Relaxed point defects in CuBe2GaTe4 (I-42m)

Each is one defect in a periodic cell, named by the atoms that it adds and removes. Nearby atoms may have rearranged, and its site needn't be the most stable one. Unless it was free, the lattice is the bulk crystal's, which may come from another functional.

One interstitial H atom (Be12Cu6Ga6HTe24, charge +1), loosely relaxed in HSE06:
49
Lattice="2.9203 -8.761 -5.8448 2.9203 8.761 -5.8448 8.761 -2.9203 5.8448" pbc="T T T"
Be 5.844 -2.935 -8.795
Te 7.179 1.316 -7.625
Te 4.363 -1.465 -7.463
Te 10.184 -1.494 -7.453
Te 4.339 4.343 -7.454
Te 7.325 -4.35 -7.435
Ga 5.835 -5.848 -5.887
Cu 8.769 -2.926 -5.865
Ga 5.78 -0.066 -5.762
Te 4.344 7.277 -4.357
Te 7.322 -7.319 -4.313
Te 4.365 -4.354 -4.322
Te 10.205 -4.368 -4.308
Te 7.346 -1.499 -4.281
Te 13.129 -1.489 -4.346
Te 10.229 1.438 -4.272
Te 4.348 1.505 -4.281
Te 7.278 4.397 -4.266
Be 5.881 -8.86 -3.069
Be 2.842 -5.784 -3.046
Be 11.658 -2.909 -2.957
Be 8.775 -5.851 -2.95
Be 5.821 -2.909 -2.944
Be 2.915 0.007 -2.934
Be 8.749 -0.001 -2.911
Be 5.837 2.919 -2.917
Te 10.262 -7.254 -1.595
Te 7.311 -4.366 -1.619
Te 4.416 -1.421 -1.597
Te 10.25 -1.429 -1.585
Te 1.426 1.438 -1.606
Te 7.272 1.438 -1.592
Te 10.242 4.404 -1.606
H 5.46 -6.438 -1.086
Ga 8.758 -8.748 -0.077
Ga 2.926 -2.932 -0.08
Cu 11.692 -5.816 -0.026
Ga 8.784 -2.898 0.008
Cu 5.849 0.004 -0.019
Cu 11.677 0.008 -0.015
Ga 8.766 2.918 -0.031
Cu 6.119 -5.543 0.262
Te 10.251 -4.4 1.55
Te 7.28 -1.432 1.55
Te 10.239 1.443 1.545
Be 8.769 -5.828 2.9
Be 5.849 -2.907 2.907
Be 8.762 0.01 2.897
Cu 8.752 -2.922 5.8

One interstitial H atom (Be12Cu6Ga6HTe24, atomic moments summing to 0.7 μB), loosely relaxed in HSE06:
49
Lattice="2.9203 -8.761 -5.8448 2.9203 8.761 -5.8448 8.761 -2.9203 5.8448" pbc="T T T"
Cu 5.85 -0.03 -11.643
Be 5.846 -2.91 -8.715
Be 5.844 2.927 -8.734
Te 7.326 -4.351 -7.371
Te 4.37 -1.465 -7.375
Te 7.3 1.561 -7.382
Te 4.292 4.304 -7.449
Te 10.181 -1.523 -7.17
Ga 5.772 5.779 -5.92
Ga 5.841 -5.851 -5.807
Cu 2.937 -2.892 -5.796
Ga 5.861 0.067 -5.835
Cu 2.914 2.915 -5.796
Cu 8.744 2.931 -5.821
Cu 8.694 -2.996 -5.709
Te 7.413 -7.266 -4.271
Te 10.214 1.502 -4.265
Te 7.275 4.387 -4.283
Te 4.388 7.265 -4.26
Te 4.375 -4.351 -4.245
Te 10.254 -4.377 -4.234
Te 13.191 -1.482 -4.239
Te 7.303 -1.449 -4.231
Te 4.357 1.491 -4.232
Be 6.497 -9.368 -3.42
Be 8.8 -5.814 -2.871
Be 5.827 -2.889 -2.884
Be 11.699 -2.909 -2.886
Be 2.924 0.015 -2.875
Be 8.788 0.015 -2.912
Be 5.836 2.943 -2.905
Be 11.677 2.936 -2.897
Te 7.343 1.509 -1.613
Te 10.279 -7.254 -1.535
Te 7.271 -4.388 -1.546
Te 4.397 -1.417 -1.523
Te 10.252 -1.429 -1.542
Te 1.43 1.432 -1.523
Te 10.323 4.397 -1.545
Cu 5.917 0.103 -0.082
Ga 8.821 -8.725 0.046
Ga 8.758 -2.914 0.024
Ga 8.848 2.945 0.003
Te 7.331 -1.334 1.545
Te 10.248 -4.376 1.606
H 4.408 -1.43 1.565
Te 10.266 1.444 1.623
Be 5.239 -2.267 2.413
Be 8.788 0.024 2.971

One interstitial H atom (Be12Cu6Ga6HTe24, charge -1), loosely relaxed in HSE06:
49
Lattice="2.9203 -8.761 -5.8448 2.9203 8.761 -5.8448 8.761 -2.9203 5.8448" pbc="T T T"
Be 5.863 -2.899 -8.719
Be 5.848 2.902 -8.684
Te 4.306 4.316 -7.458
Te 7.328 -4.348 -7.368
Te 4.38 -1.46 -7.367
Te 7.332 1.489 -7.441
Te 10.189 -1.507 -7.175
Ga 5.758 5.766 -5.88
Ga 5.843 -5.845 -5.801
Cu 2.94 -2.894 -5.794
Ga 5.878 0.1 -5.846
Cu 2.923 2.922 -5.8
Cu 8.728 2.907 -5.847
Cu 8.705 -2.987 -5.707
Te 7.421 -7.268 -4.28
Te 10.211 1.508 -4.265
Te 7.301 4.387 -4.29
Te 4.383 7.29 -4.273
Te 4.366 -4.363 -4.232
Te 10.262 -4.381 -4.235
Te 13.203 -1.494 -4.241
Te 7.294 -1.444 -4.235
Te 4.358 1.489 -4.222
Be 6.484 -9.365 -3.409
Be 8.799 -5.809 -2.873
Be 5.827 -2.89 -2.884
Be 11.704 -2.908 -2.885
Be 2.926 0.013 -2.871
Be 8.785 0.02 -2.917
Be 11.658 2.939 -2.85
Be 5.846 2.963 -2.913
Te 7.344 1.515 -1.612
Te 10.254 4.424 -1.599
Te 10.27 -7.258 -1.528
Te 7.266 -4.395 -1.54
Te 4.385 -1.435 -1.519
Te 10.251 -1.427 -1.539
Te 1.432 1.437 -1.519
Cu 5.915 0.103 -0.092
Ga 8.757 -2.918 0.029
Ga 8.876 2.958 -0.009
Cu 11.675 5.797 0.01
Ga 8.817 -8.733 0.072
Te 7.326 -1.329 1.533
Te 10.241 -4.385 1.613
H 4.407 -1.423 1.578
Te 10.267 1.446 1.631
Be 5.233 -2.271 2.424
Be 8.787 0.024 2.97

One interstitial H atom (Be12Cu6Ga6HTe24, charge -3), loosely relaxed in HSE06:
49
Lattice="2.9203 -8.761 -5.8448 2.9203 8.761 -5.8448 8.761 -2.9203 5.8448" pbc="T T T"
Be 5.888 -2.903 -8.756
Be 5.824 2.943 -8.662
Te 7.333 -4.342 -7.439
Te 4.387 -1.445 -7.408
Te 7.316 1.507 -7.436
Te 4.283 4.288 -7.379
Te 10.175 -1.531 -7.135
Cu 2.959 -2.871 -5.86
Ga 5.785 5.789 -5.883
Ga 5.869 0.101 -5.845
Ga 5.829 -5.837 -5.686
Cu 8.666 -3.023 -5.709
Te 13.226 -1.481 -4.265
Te 10.226 1.536 -4.292
Te 7.332 4.391 -4.3
Te 4.389 7.318 -4.282
Te 7.507 -7.386 -4.245
Te 10.249 -4.392 -4.241
Te 4.231 -4.254 -4.16
Te 7.289 -1.454 -4.235
Te 4.342 1.477 -4.21
Be 6.519 -9.383 -3.379
Be 8.82 0.015 -2.958
Be 5.844 2.992 -2.953
Be 8.778 -5.846 -2.874
Be 5.797 -2.903 -2.868
Be 11.696 -2.879 -2.923
Be 2.906 -0.028 -2.854
Be 11.702 2.911 -2.825
Te 7.364 1.531 -1.665
Te 7.262 -4.407 -1.613
Te 10.262 -1.417 -1.612
Te 1.424 1.425 -1.58
Te 10.28 4.409 -1.594
Te 10.292 -7.234 -1.523
Te 4.423 -1.399 -1.495
Cu 5.952 0.145 -0.155
Cu 5.828 -5.828 -0.039
Cu 0.018 -0.024 -0.016
Ga 8.876 2.95 -0.017
Ga 8.827 -8.721 0.052
Ga 8.761 -2.924 0.148
Cu 11.643 -0.04 0.066
H 4.368 -1.464 1.592
Te 7.201 -1.228 1.582
Te 10.248 1.431 1.64
Te 10.343 -4.524 1.692
Be 5.218 -2.238 2.452
Be 8.75 0.001 2.98

One interstitial H atom (Be12Cu6Ga6HTe24, charge -2, atomic moments summing to 0.6 μB), loosely relaxed in HSE06:
49
Lattice="2.9203 -8.761 -5.8448 2.9203 8.761 -5.8448 8.761 -2.9203 5.8448" pbc="T T T"
Be 5.874 -2.9 -8.736
Be 5.843 2.918 -8.677
Te 7.334 -4.34 -7.402
Te 4.378 -1.458 -7.384
Te 7.323 1.494 -7.433
Te 4.302 4.307 -7.43
Te 10.18 -1.518 -7.157
Cu 8.736 2.918 -5.861
Ga 5.77 5.78 -5.882
Ga 5.841 -5.844 -5.762
Cu 2.944 -2.886 -5.814
Ga 5.87 0.097 -5.842
Cu 2.909 2.914 -5.79
Cu 2.924 8.725 -5.845
Cu 8.691 -3.004 -5.701
Te 7.458 -7.321 -4.267
Te 13.214 -1.487 -4.252
Te 10.22 1.52 -4.281
Te 7.312 4.388 -4.294
Te 4.387 7.305 -4.275
Te 10.258 -4.392 -4.232
Te 4.31 -4.32 -4.209
Te 7.294 -1.448 -4.23
Te 4.349 1.486 -4.215
Be 6.503 -9.372 -3.397
Be 8.786 -5.828 -2.869
Be 5.813 -2.9 -2.878
Be 11.7 -2.894 -2.901
Be 2.913 -0.007 -2.865
Be 8.804 0.02 -2.933
Be 5.846 2.976 -2.929
Be 11.674 2.929 -2.839
Te 7.263 -4.402 -1.57
Te 10.263 -1.416 -1.573
Te 7.352 1.521 -1.632
Te 10.262 4.426 -1.601
Te 10.283 -7.247 -1.527
Te 4.401 -1.42 -1.512
Te 1.426 1.428 -1.545
Cu 5.931 0.12 -0.118
Ga 8.878 2.96 -0.014
Ga 8.822 -8.729 0.059
Ga 8.761 -2.918 0.074
Te 10.28 -4.447 1.649
H 4.391 -1.444 1.585
Te 7.268 -1.287 1.556
Te 10.252 1.442 1.637
Be 5.229 -2.259 2.439
Be 8.768 0.01 2.975
